Monoclinic ZnCd2Al3Bi3Te3 from first principles

ZnCd2Al3Bi3Te3 was built from CdAlBiTe (R3m; itself a constructed crystal) by replacing 33.3% of the Cd by Zn in an ordered pattern.

Structure relaxed by r2SCAN in our DFT code. Relaxed separately: the hybrid HSE06 (our DFT code) and PBEsol (our DFT code).

Computing times, on virtual CPUs of a shared Intel Xeon server
Method | k-points | One run
r2SCAN (our DFT code) | 4×4×4 | 3.9 min on 2 CPUs
PBEsol (our DFT code) | 4×4×4 | 4.5 min on 2 CPUs
r2SCAN+D3(BJ)-ATM (our DFT code) | 4×4×4 | 2.8 min on 6 CPUs
TASK (GPAW) | 4×4×4 | not given
HSE06 (our DFT code) | 2×2×2 | 3.9 min on 1 CPU
One run is the wall time to compute the 12-atom cell from scratch, at fixed geometry with those k-points, plus any analysis of its bands, orbitals and charges, which differs between methods. Semilocal runs correct the energies, forces and stresses of HSE06 (our DFT code) for a coarse k-mesh, and a single run's time leaves them out.

Spin-orbit coupling is left out of the properties listed below, though the crystal holds Bi and Te. The HSE06 k-mesh is coarse, which can put its gap about 0.05 eV off.

Band gap (eV): r2SCAN gives 0.50, HSE06 gives 0.73, PBEsol gives 0.09
Formation energy (eV/atom): r2SCAN gives −0.281, HSE06 gives −0.314, PBEsol gives −0.140
Volume per atom (Å³): r2SCAN gives 32.47, HSE06 gives 32.48, PBEsol gives 31.88
Harmonic-mean electron mass (m_e): r2SCAN gives 0.034, HSE06 gives 0.043

In r2SCAN the gap is direct in this ordered cell; the valence edge is mainly Bi p; the conduction edge is mainly Al s and Bi s. TASK in the program GPAW disagrees on the band gap, giving 1.24 eV. Hartree-Fock in the program VASP has no result, as it failed a test of convergence.

At 0 K, r2SCAN finds no imaginary vibration at the zone centre.

data_ZnCd2Al3Bi3Te3
_symmetry_space_group_name_H-M 'Cm'
_symmetry_Int_Tables_number 8
_cell_length_a 7.804
_cell_length_b 13.525
_cell_length_c 7.827
_cell_angle_alpha 90
_cell_angle_beta 109.37
_cell_angle_gamma 90
loop_
_atom_site_label
_atom_site_fract_x
_atom_site_fract_y
_atom_site_fract_z
Al1 0.4984 0 0.4986
Al2 0.4994 0.3365 0.4982
Zn1 0.9977 0 0.9931
Cd1 0.0011 0.3323 0.001
Te1 0.6331 0 0.8608
Te2 0.114 0.1585 0.8595
Bi1 0.1224 0 0.3634
Bi2 0.1275 0.3322 0.3864